Relaxed crystal structures

AgAl3As2Te2 (Fmm2), relaxed in r2SCAN:
{"group": "Fmm2", "cell": {"a": 8.558, "b": 8.277, "c": 11.98}, "sites": [["Ag", "4a", 0, 0, 0], ["Al", "4a", 0, 0, 0.4907], ["Al", "8b", 0.25, 0.25, 0.2095], ["As", "8d", 0.262, 0, 0.1012], ["Te", "8c", 0, 0.2556, 0.8459]]}
